Relaxed structures: NbTeF2

Biaxial strain was applied to NbTeF2 in the (001) plane. Positive strain is tensile. Indices refer to the conventional cell of the ordered crystal (P4/mmm). The atoms and the rest of the lattice relaxed, so that the only stress is the imposed one.

NbTeF2 (P4/mmm), relaxed in LDA (GPAW):
{"group": "P4/mmm", "cell": {"a": 3.981, "c": 5.331}, "sites": [["F", "2e", 0, 0.5, 0.5], ["Nb", "1d", 0.5, 0.5, 0.5], ["Te", "1c", 0.5, 0.5, 0]]}

NbTeF2 (P4/mmm), relaxed in r2SCAN (VASP):
{"group": "P4/mmm", "cell": {"a": 4.075, "c": 5.397}, "sites": [["F", "2e", 0, 0.5, 0.5], ["Nb", "1d", 0.5, 0.5, 0.5], ["Te", "1c", 0.5, 0.5, 0]]}

NbTeF2 (P4/mmm), +1.2% biaxial strain in the (001) plane, relaxed in PBEsol (VASP):
{"group": "P4/mmm", "cell": {"a": 4.092, "c": 5.368}, "sites": [["F", "2e", 0, 0.5, 0.5], ["Nb", "1d", 0.5, 0.5, 0.5], ["Te", "1c", 0.5, 0.5, 0]]}

NbTeF2 (P4/mmm), +1.2% biaxial strain in the (001) plane, relaxed in LDA (GPAW):
{"group": "P4/mmm", "cell": {"a": 4.029, "c": 5.321}, "sites": [["F", "2e", 0, 0.5, 0.5], ["Nb", "1d", 0.5, 0.5, 0.5], ["Te", "1c", 0.5, 0.5, 0]]}

NbTeF2 (P4/mmm), +1.2% biaxial strain in the (001) plane, relaxed in r2SCAN (VASP):
{"group": "P4/mmm", "cell": {"a": 4.124, "c": 5.387}, "sites": [["F", "2e", 0, 0.5, 0.5], ["Nb", "1d", 0.5, 0.5, 0.5], ["Te", "1c", 0.5, 0.5, 0]]}

NbTeF2 (P4/mmm), +2.4% biaxial strain in the (001) plane, relaxed in PBEsol (VASP):
{"group": "P4/mmm", "cell": {"a": 4.141, "c": 5.358}, "sites": [["F", "2e", 0, 0.5, 0.5], ["Nb", "1d", 0.5, 0.5, 0.5], ["Te", "1c", 0.5, 0.5, 0]]}

NbTeF2 (P4/mmm), +2.4% biaxial strain in the (001) plane, relaxed in LDA (GPAW):
{"group": "P4/mmm", "cell": {"a": 4.076, "c": 5.311}, "sites": [["F", "2e", 0, 0.5, 0.5], ["Nb", "1d", 0.5, 0.5, 0.5], ["Te", "1c", 0.5, 0.5, 0]]}

NbTeF2 (P4/mmm), +2.4% biaxial strain in the (001) plane, relaxed in r2SCAN (VASP):
{"group": "P4/mmm", "cell": {"a": 4.173, "c": 5.376}, "sites": [["F", "2e", 0, 0.5, 0.5], ["Nb", "1d", 0.5, 0.5, 0.5], ["Te", "1c", 0.5, 0.5, 0]]}

NbTeF2 (P4/mmm), +3.6% biaxial strain in the (001) plane, relaxed in PBEsol (VASP):
{"group": "P4/mmm", "cell": {"a": 4.189, "c": 5.348}, "sites": [["F", "2e", 0, 0.5, 0.5], ["Nb", "1d", 0.5, 0.5, 0.5], ["Te", "1c", 0.5, 0.5, 0]]}

NbTeF2 (P4/mmm), +3.6% biaxial strain in the (001) plane, relaxed in LDA (GPAW):
{"group": "P4/mmm", "cell": {"a": 4.124, "c": 5.301}, "sites": [["F", "2e", 0, 0.5, 0.5], ["Nb", "1d", 0.5, 0.5, 0.5], ["Te", "1c", 0.5, 0.5, 0]]}

NbTeF2 (P4/mmm), +3.6% biaxial strain in the (001) plane, relaxed in r2SCAN (VASP):
{"group": "P4/mmm", "cell": {"a": 4.222, "c": 5.366}, "sites": [["F", "2e", 0, 0.5, 0.5], ["Nb", "1d", 0.5, 0.5, 0.5], ["Te", "1c", 0.5, 0.5, 0]]}

NbTeF2 (P4/mmm), +3.6% biaxial strain in the (001) plane, other dimensions held, relaxed in PBEsol (VASP):
{"group": "P4/mmm", "cell": {"a": 4.189, "c": 5.378}, "sites": [["F", "2e", 0, 0.5, 0.5], ["Nb", "1d", 0.5, 0.5, 0.5], ["Te", "1c", 0.5, 0.5, 0]]}

NbTeF2 (P4/mmm), +3.6% biaxial strain in the (001) plane, other dimensions held, relaxed in LDA (GPAW):
{"group": "P4/mmm", "cell": {"a": 4.124, "c": 5.331}, "sites": [["F", "2e", 0, 0.5, 0.5], ["Nb", "1d", 0.5, 0.5, 0.5], ["Te", "1c", 0.5, 0.5, 0]]}

NbTeF2 (P4/mmm), +3.6% biaxial strain in the (001) plane, other dimensions held, relaxed in r2SCAN (VASP):
{"group": "P4/mmm", "cell": {"a": 4.222, "c": 5.397}, "sites": [["F", "2e", 0, 0.5, 0.5], ["Nb", "1d", 0.5, 0.5, 0.5], ["Te", "1c", 0.5, 0.5, 0]]}
